Relaxed structures: R-3m RbSmSe2(0001) on P63/mmc MoTe2(0001)

6 cells of RbSmSe2(0001) on 8 of MoTe2(0001), with [1-100] along [11-20]; the film is strained by −4.5% and −4.5% in the plane and +2.9% along its normal. The learned potential PET-MAD placed the film on the substrate, for up to three pairs of terminations. DFT then relaxed up to 6 Å on each side of the interface, with the rest of the substrate held and the rest of the film rigid, and the same atoms of each slab alone.

The interface (32 Mo, 18 Rb, 36 Se, 18 Sm and 64 Te atoms), relaxed in r2SCAN+rVV10:
168
Lattice="7.0916 0 0 0 12.2831 0 0 0 67.2" pbc="T T F"
Te 1.768 1.024 7.67
Te 5.314 1.024 7.67
Te 3.541 4.094 7.67
Te 7.087 4.094 7.67
Te 1.768 7.165 7.67
Te 5.314 7.165 7.67
Te 3.541 10.236 7.67
Te 7.087 10.236 7.67
Mo 3.539 2.048 9.459
Mo 7.085 2.048 9.459
Mo 1.766 5.119 9.459
Mo 5.312 5.119 9.459
Mo 3.539 8.19 9.459
Mo 7.085 8.19 9.459
Mo 1.766 11.26 9.459
Mo 5.312 11.26 9.459
Te 1.767 1.024 11.253
Te 5.313 1.024 11.253
Te 3.54 4.094 11.253
Te 7.086 4.094 11.253
Te 1.767 7.165 11.253
Te 5.313 7.165 11.253
Te 3.54 10.236 11.253
Te 7.086 10.236 11.253
Te 0 2.047 14.731
Te 3.546 2.047 14.731
Te 1.773 5.118 14.731
Te 5.319 5.118 14.731
Te 0 8.189 14.731
Te 3.546 8.189 14.731
Te 1.773 11.259 14.731
Te 5.319 11.259 14.731
Mo 1.773 1.024 16.526
Mo 5.319 1.024 16.526
Mo 0 4.094 16.526
Mo 3.546 4.094 16.526
Mo 1.773 7.165 16.526
Mo 5.319 7.165 16.526
Mo 0 10.236 16.526
Mo 3.546 10.236 16.526
Te 0 2.047 18.322
Te 3.546 2.047 18.322
Te 1.773 5.118 18.322
Te 5.319 5.118 18.322
Te 0 8.189 18.322
Te 3.546 8.189 18.322
Te 1.773 11.259 18.322
Te 5.319 11.259 18.322
Te 1.773 1.024 21.851
Te 5.319 1.024 21.851
Te 0 4.094 21.851
Te 3.546 4.094 21.851
Te 1.773 7.165 21.851
Te 5.319 7.165 21.851
Te 0 10.236 21.851
Te 3.546 10.236 21.851
Mo 0 2.047 23.646
Mo 3.546 2.047 23.646
Mo 1.773 5.118 23.646
Mo 5.319 5.118 23.646
Mo 0 8.189 23.646
Mo 3.546 8.189 23.646
Mo 1.773 11.259 23.646
Mo 5.319 11.259 23.646
Te 1.773 1.024 25.441
Te 5.319 1.024 25.441
Te 0 4.094 25.441
Te 3.546 4.094 25.441
Te 1.773 7.165 25.441
Te 5.319 7.165 25.441
Te 0 10.236 25.441
Te 3.546 10.236 25.441
Te 3.552 2.034 28.903
Te 7.089 2.037 28.916
Te 1.79 5.117 28.909
Te 5.323 5.123 28.892
Te 3.556 8.197 28.91
Te 7.091 8.191 28.922
Te 1.78 11.253 28.933
Te 5.322 11.25 28.92
Mo 1.786 1.032 30.711
Mo 5.306 1.01 30.714
Mo 3.578 4.076 30.697
Mo 7.083 4.104 30.689
Mo 1.791 7.176 30.701
Mo 5.309 7.152 30.711
Mo 3.563 10.227 30.727
Mo 7.086 10.238 30.723
Te 1.795 5.107 32.446
Te 3.551 2.049 32.51
Te 7.082 2.062 32.468
Te 5.327 5.112 32.503
Te 0 8.168 32.484
Te 3.55 8.181 32.515
Te 1.78 11.266 32.496
Te 5.325 11.259 32.525
Rb 1.122 1.272 35.866
Rb 0.878 5.412 35.916
Rb 1.018 9.497 35.869
Se 5.716 1.299 38.014
Se 5.7 9.479 38.038
Se 2.186 3.359 38.059
Se 5.667 5.395 38.079
Se 2.18 7.436 38.067
Se 2.205 11.522 38.067
Sm 3.378 1.3 39.697
Sm 6.882 3.34 39.697
Sm 3.349 5.393 39.733
Sm 6.88 7.442 39.711
Sm 3.37 9.481 39.715
Sm 6.889 11.534 39.686
Se 0.998 1.294 41.377
Se 4.532 3.338 41.4
Se 0.976 5.388 41.401
Se 4.529 7.441 41.41
Se 0.99 9.491 41.39
Se 4.54 11.537 41.389
Rb 5.715 1.297 43.794
Rb 2.169 3.344 43.794
Rb 5.715 5.391 43.794
Rb 2.169 7.438 43.794
Rb 5.715 9.485 43.794
Rb 2.169 11.533 43.794
Se 3.35 1.297 46.2
Se 6.896 3.344 46.2
Se 3.35 5.391 46.2
Se 6.896 7.439 46.2
Se 3.35 9.486 46.2
Se 6.896 11.533 46.2
Sm 0.989 1.297 47.863
Sm 4.534 3.344 47.863
Sm 0.989 5.391 47.863
Sm 4.534 7.439 47.863
Sm 0.989 9.486 47.863
Sm 4.534 11.533 47.863
Se 5.715 1.296 49.526
Se 2.169 3.344 49.526
Se 5.715 5.391 49.526
Se 2.169 7.438 49.526
Se 5.715 9.485 49.526
Se 2.169 11.532 49.526
Rb 3.351 1.297 51.931
Rb 6.896 3.344 51.931
Rb 3.351 5.391 51.931
Rb 6.896 7.438 51.931
Rb 3.351 9.485 51.931
Rb 6.896 11.533 51.931
Se 0.986 1.297 54.336
Se 4.532 3.344 54.336
Se 0.986 5.391 54.336
Se 4.532 7.439 54.336
Se 0.986 9.486 54.336
Se 4.532 11.533 54.336
Sm 5.699 1.293 55.947
Sm 5.699 5.388 55.947
Sm 5.699 9.482 55.947
Sm 2.185 3.342 55.952
Sm 2.185 7.436 55.952
Sm 2.185 11.53 55.952
Se 6.88 3.342 57.545
Se 6.88 7.436 57.545
Se 6.88 11.53 57.545
Se 3.372 1.296 57.554
Se 3.372 5.39 57.554
Se 3.372 9.485 57.554
Rb 0.994 1.291 59.688
Rb 0.994 5.385 59.688
Rb 0.994 9.48 59.688

The strained slab of R-3m RbSmSe2(0001) alone (18 Rb, 36 Se and 18 Sm atoms), relaxed in r2SCAN+rVV10:
72
Lattice="7.0916 0 0 0 12.2831 0 0 0 38.4" pbc="T T F"
Rb 0.981 1.295 7.322
Rb 0.98 5.39 7.321
Rb 0.981 9.486 7.322
Se 5.687 1.296 9.383
Se 2.194 3.343 9.393
Se 5.687 5.39 9.383
Se 2.194 7.438 9.392
Se 5.687 9.485 9.383
Se 2.194 11.532 9.393
Sm 3.367 1.296 11.069
Sm 6.879 3.343 11.051
Sm 3.367 5.39 11.068
Sm 6.879 7.437 11.05
Sm 3.367 9.485 11.069
Sm 6.879 11.532 11.051
Se 0.99 1.296 12.722
Se 4.531 3.343 12.735
Se 0.99 5.39 12.722
Se 4.531 7.437 12.735
Se 0.99 9.484 12.722
Se 4.531 11.532 12.735
Rb 5.716 1.295 15.125
Rb 2.17 3.342 15.125
Rb 5.716 5.389 15.125
Rb 2.17 7.436 15.125
Rb 5.716 9.484 15.125
Rb 2.17 11.531 15.125
Se 3.351 1.295 17.531
Se 6.897 3.342 17.531
Se 3.351 5.39 17.531
Se 6.897 7.437 17.531
Se 3.351 9.484 17.531
Se 6.897 11.531 17.531
Sm 0.99 1.296 19.194
Sm 4.536 3.343 19.194
Sm 0.99 5.39 19.194
Sm 4.536 7.437 19.194
Sm 0.99 9.484 19.194
Sm 4.536 11.531 19.194
Se 5.716 1.295 20.856
Se 2.171 3.342 20.856
Se 5.716 5.389 20.856
Se 2.171 7.436 20.856
Se 5.716 9.484 20.856
Se 2.171 11.531 20.856
Rb 3.352 1.295 23.261
Rb 6.898 3.342 23.261
Rb 3.352 5.389 23.261
Rb 6.898 7.436 23.261
Rb 3.352 9.484 23.261
Rb 6.898 11.531 23.261
Se 0.988 1.295 25.667
Se 4.533 3.342 25.667
Se 0.988 5.39 25.667
Se 4.533 7.437 25.667
Se 0.988 9.484 25.667
Se 4.533 11.531 25.667
Sm 5.7 1.292 27.278
Sm 2.186 3.34 27.283
Sm 5.7 5.386 27.278
Sm 2.186 7.434 27.283
Sm 5.7 9.48 27.278
Sm 2.186 11.529 27.283
Se 3.374 1.294 28.884
Se 6.881 3.34 28.876
Se 3.374 5.389 28.884
Se 6.881 7.434 28.876
Se 3.374 9.483 28.884
Se 6.881 11.529 28.876
Rb 0.995 1.289 31.019
Rb 0.995 5.384 31.019
Rb 0.995 9.478 31.019
